Relaxed structures: I4/mmm MoSi2(110) on P63/mmc Ti3Al(0001)

7 cells of MoSi2(110) on 4 of Ti3Al(0001), with [2-2-1] along [11-20]; the film is strained by −3.9% and −4.0% in the plane and +0.9% along its normal. The learned potential PET-MAD placed the film on the substrate, for up to three pairs of terminations. DFT then relaxed up to 6 Å on each side of the interface, with the rest of the substrate held and the rest of the film rigid, and the same atoms of each slab alone.

The interface (20 Al, 42 Mo, 84 Si and 60 Ti atoms), relaxed in r2SCAN+rVV10:
206
Lattice="11.4809 0 0 -5.7405 9.9428 0 0 0 38.4" pbc="T T F"
Al -0.004 3.312 7.697
Al 5.736 3.312 7.697
Al -2.874 8.283 7.697
Al 2.866 8.283 7.697
Ti 1.517 0.874 7.804
Ti 4.214 0.877 7.797
Ti 7.257 0.874 7.804
Ti 9.955 0.877 7.797
Ti 2.867 3.208 7.801
Ti 8.607 3.208 7.801
Ti -1.353 5.845 7.804
Ti 1.344 5.848 7.797
Ti 4.387 5.845 7.804
Ti 7.085 5.848 7.797
Ti -0.003 8.179 7.801
Ti 5.737 8.179 7.801
Ti 0.002 1.684 10.026
Ti 5.742 1.684 10.026
Ti -1.413 4.133 10.028
Ti 1.416 4.131 10.025
Ti 4.328 4.133 10.028
Ti 7.156 4.131 10.025
Ti -2.869 6.656 10.026
Ti 2.872 6.656 10.026
Ti -4.283 9.104 10.028
Ti -1.455 9.103 10.025
Ti 1.457 9.104 10.028
Ti 4.286 9.103 10.025
Al 2.871 1.658 10.082
Al 8.611 1.658 10.082
Al 0.001 6.63 10.082
Al 5.741 6.63 10.082
Ti 1.465 0.846 12.367
Ti 4.276 0.846 12.367
Ti 7.205 0.846 12.367
Ti 10.016 0.846 12.367
Al 0 3.314 12.367
Ti 2.87 3.28 12.367
Al 5.741 3.314 12.367
Ti 8.611 3.28 12.367
Ti -1.405 5.817 12.367
Ti 1.405 5.817 12.367
Ti 4.335 5.817 12.367
Ti 7.146 5.817 12.367
Al -2.87 8.286 12.367
Ti 0 8.251 12.367
Al 2.87 8.286 12.367
Ti 5.741 8.251 12.367
Ti 5.756 1.621 14.65
Ti -2.879 6.646 14.64
Al 0.015 6.641 14.645
Ti 2.88 6.623 14.636
Al 5.751 6.617 14.65
Al 2.877 1.646 14.671
Ti 0.058 1.709 14.704
Al 8.602 1.676 14.687
Ti -1.405 4.117 14.691
Ti 1.443 4.145 14.661
Ti 4.36 4.078 14.666
Ti 7.173 4.115 14.667
Ti -4.309 9.099 14.707
Ti -1.47 9.068 14.675
Ti 1.517 9.121 14.714
Ti 4.31 9.068 14.677
Ti 10.115 0.797 16.794
Ti 4.326 0.809 16.895
Al 5.803 3.237 16.877
Al 0.058 3.438 16.934
Ti 4.417 5.688 16.948
Ti 1.407 5.819 16.901
Ti 7.186 5.786 16.899
Ti -1.432 5.89 16.945
Al 2.959 8.138 16.898
Al -2.843 8.27 16.896
Ti 2.905 3.293 17.001
Ti 0.074 8.268 17.014
Ti 1.579 0.753 17.093
Ti 7.301 0.816 17.078
Ti 8.691 3.362 17.112
Ti 5.762 8.161 17.08
Si 5.901 6.069 19.143
Si 5.115 1.807 19.174
Si 4.31 4.141 19.239
Si 1.854 4.568 19.161
Si -3.036 5.531 19.153
Si 0.985 7.016 19.188
Si -1.456 7.467 19.209
Si -2.284 9.798 19.152
Mo 6.781 3.681 19.342
Mo -0.603 5.026 19.316
Mo 3.455 6.562 19.3
Mo -3.937 7.926 19.339
Si 2.57 8.937 19.282
Mo 10.01 0.838 19.357
Mo 2.656 2.204 19.391
Si 0.232 2.66 19.367
Mo 0.157 9.406 19.415
Si 0.986 0.308 19.495
Si 7.556 1.354 19.514
Si 9.255 3.19 19.55
Si 5.044 8.425 19.512
Si 2.649 5.56 21.541
Si 0.191 6.04 21.546
Mo 4.284 0.832 21.638
Si 1.853 1.309 21.647
Si 5.92 2.73 21.59
Si 3.476 3.198 21.575
Mo 1.018 3.671 21.613
Si 7.57 4.623 21.579
Mo 5.11 5.098 21.571
Mo -2.27 6.5 21.578
Si 6.75 6.979 21.571
Si 4.269 7.438 21.633
Mo 1.82 7.93 21.598
Si -0.644 8.401 21.575
Si -3.084 8.871 21.581
Si 3.454 9.821 21.639
Si 6.721 0.35 21.651
Si -0.626 1.778 21.655
Mo 8.393 2.25 21.666
Si -1.429 4.163 21.656
Mo 5.92 9.352 21.651
Si 1.013 0.354 23.928
Mo 10.029 0.827 23.91
Si 7.564 1.301 23.93
Si 5.105 1.774 23.889
Mo 2.65 2.256 23.907
Si 0.197 2.732 23.907
Si 9.209 3.2 23.929
Mo 6.751 3.673 23.895
Si 4.295 4.148 23.88
Si 1.832 4.618 23.89
Mo -0.629 5.094 23.899
Si -3.092 5.57 23.887
Si 5.929 6.031 23.888
Mo 3.468 6.507 23.892
Si 1.008 6.983 23.883
Si -1.457 7.452 23.882
Mo -3.915 7.928 23.892
Si 5.109 8.399 23.92
Si 2.641 8.867 23.906
Mo 0.186 9.343 23.905
Si -2.269 9.825 23.887
Si 6.75 0.352 26.189
Mo 4.289 0.828 26.189
Si 1.829 1.306 26.191
Si -0.631 1.772 26.189
Mo 8.389 2.248 26.189
Si 5.93 2.726 26.191
Si 3.47 3.193 26.189
Mo 1.008 3.669 26.189
Si -1.451 4.146 26.191
Si 7.57 4.613 26.189
Mo 5.109 5.089 26.189
Si 2.649 5.567 26.191
Si 0.189 6.034 26.189
Mo -2.272 6.509 26.189
Si 6.75 6.987 26.191
Si 4.29 7.454 26.189
Mo 1.829 7.93 26.189
Si -0.631 8.408 26.191
Si -3.091 8.874 26.189
Mo 5.929 9.35 26.189
Si 3.469 9.828 26.191
Mo 10.03 0.826 28.444
Mo 2.649 2.246 28.444
Mo 6.75 3.666 28.444
Mo -0.631 5.087 28.444
Mo 3.469 6.507 28.444
Mo -3.911 7.927 28.444
Mo 0.189 9.348 28.444
Si 1.01 0.355 28.482
Si 7.57 1.299 28.484
Si 5.111 1.775 28.482
Si 0.189 2.72 28.484
Si 9.211 3.195 28.482
Si 4.29 4.14 28.484
Si 1.83 4.616 28.482
Si -3.091 5.56 28.484
Si 5.931 6.036 28.482
Si 1.009 6.981 28.484
Si -1.45 7.456 28.482
Si 5.11 8.401 28.484
Si 2.65 8.877 28.482
Si -2.271 9.822 28.484
Mo 4.294 0.825 30.662
Mo 8.394 2.245 30.662
Mo 1.014 3.665 30.662
Mo 5.114 5.086 30.662
Mo -2.267 6.506 30.662
Mo 1.834 7.927 30.662
Mo 5.934 9.347 30.662
Si 6.743 0.341 30.769
Si 1.844 1.311 30.771
Si -0.638 1.762 30.769
Si 5.944 2.732 30.771
Si 3.463 3.182 30.769
Si -1.437 4.152 30.771
Si 7.563 4.602 30.769
Si 2.664 5.572 30.771
Si 0.182 6.023 30.769
Si 6.764 6.993 30.771
Si 4.283 7.443 30.769
Si -0.617 8.413 30.771
Si -3.098 8.863 30.769
Si 3.484 9.834 30.771

The strained slab of I4/mmm MoSi2(110) alone (42 Mo and 84 Si atoms), relaxed in r2SCAN+rVV10:
126
Lattice="11.4809 0 0 -5.7405 9.9428 0 0 0 25.6" pbc="T T F"
Si 1.032 0.335 7.069
Mo 10.053 0.816 7.145
Si 7.593 1.297 7.069
Si 5.132 1.755 7.069
Mo 2.672 2.236 7.145
Si 0.212 2.718 7.069
Si 9.232 3.176 7.069
Mo 6.772 3.657 7.145
Si 4.312 4.138 7.069
Si 1.852 4.596 7.069
Mo -0.608 5.077 7.145
Si -3.068 5.558 7.069
Si 5.952 6.016 7.069
Mo 3.492 6.498 7.145
Si 1.032 6.979 7.069
Si -1.429 7.437 7.069
Mo -3.889 7.918 7.145
Si 5.132 8.399 7.069
Si 2.672 8.857 7.069
Mo 0.212 9.338 7.145
Si -2.248 9.819 7.069
Si 6.767 0.336 9.341
Si 1.857 1.296 9.341
Si -0.614 1.756 9.341
Si 5.957 2.717 9.341
Si 3.487 3.177 9.341
Si -1.423 4.137 9.341
Si 7.587 4.597 9.341
Si 2.677 5.557 9.341
Si 0.206 6.017 9.341
Si 6.777 6.978 9.341
Si 4.307 7.438 9.341
Si -0.603 8.398 9.341
Si -3.074 8.858 9.341
Si 3.497 9.818 9.341
Mo 4.312 0.816 9.374
Mo 8.412 2.236 9.374
Mo 1.032 3.657 9.374
Mo 5.132 5.077 9.374
Mo -2.249 6.498 9.374
Mo 1.852 7.918 9.374
Mo 5.952 9.338 9.374
Si 1.032 0.342 11.646
Mo 10.052 0.816 11.645
Si 7.592 1.29 11.646
Si 5.132 1.762 11.646
Mo 2.671 2.236 11.645
Si 0.211 2.71 11.646
Si 9.232 3.182 11.646
Mo 6.772 3.656 11.645
Si 4.311 4.13 11.646
Si 1.852 4.603 11.646
Mo -0.609 5.077 11.645
Si -3.069 5.551 11.646
Si 5.952 6.023 11.646
Mo 3.491 6.497 11.645
Si 1.031 6.971 11.646
Si -1.429 7.444 11.646
Mo -3.889 7.918 11.645
Si 5.131 8.392 11.646
Si 2.672 8.864 11.646
Mo 0.211 9.338 11.645
Si -2.249 9.812 11.646
Si 6.772 0.339 13.933
Mo 4.311 0.815 13.933
Si 1.852 1.293 13.935
Si -0.608 1.76 13.933
Mo 8.411 2.235 13.933
Si 5.952 2.713 13.935
Si 3.492 3.18 13.933
Mo 1.031 3.656 13.933
Si -1.429 4.134 13.935
Si 7.592 4.6 13.933
Mo 5.131 5.076 13.933
Si 2.672 5.554 13.935
Si 0.212 6.021 13.933
Mo -2.25 6.497 13.933
Si 6.772 6.974 13.935
Si 4.312 7.441 13.933
Mo 1.851 7.917 13.933
Si -0.609 8.395 13.935
Si -3.069 8.861 13.933
Mo 5.951 9.337 13.933
Si 3.492 9.815 13.935
Si 1.033 0.342 16.226
Mo 10.052 0.813 16.188
Si 7.592 1.286 16.228
Si 5.133 1.762 16.226
Mo 2.671 2.233 16.188
Si 0.211 2.707 16.228
Si 9.233 3.182 16.226
Mo 6.772 3.653 16.188
Si 4.312 4.127 16.228
Si 1.853 4.603 16.226
Mo -0.609 5.074 16.188
Si -3.069 5.548 16.228
Si 5.953 6.023 16.226
Mo 3.491 6.494 16.188
Si 1.031 6.968 16.228
Si -1.428 7.444 16.226
Mo -3.889 7.915 16.188
Si 5.132 8.388 16.228
Si 2.673 8.864 16.226
Mo 0.211 9.335 16.188
Si -2.249 9.809 16.228
Mo 4.316 0.812 18.406
Mo 8.416 2.232 18.406
Mo 1.036 3.652 18.406
Mo 5.136 5.073 18.406
Mo -2.245 6.493 18.406
Mo 1.856 7.914 18.406
Mo 5.956 9.334 18.406
Si 6.765 0.328 18.514
Si 1.866 1.298 18.516
Si -0.616 1.749 18.514
Si 5.966 2.719 18.516
Si 3.485 3.169 18.514
Si -1.415 4.139 18.516
Si 7.585 4.589 18.514
Si 2.686 5.559 18.516
Si 0.204 6.01 18.514
Si 6.786 6.98 18.516
Si 4.305 7.43 18.514
Si -0.595 8.4 18.516
Si -3.076 8.851 18.514
Si 3.506 9.821 18.516
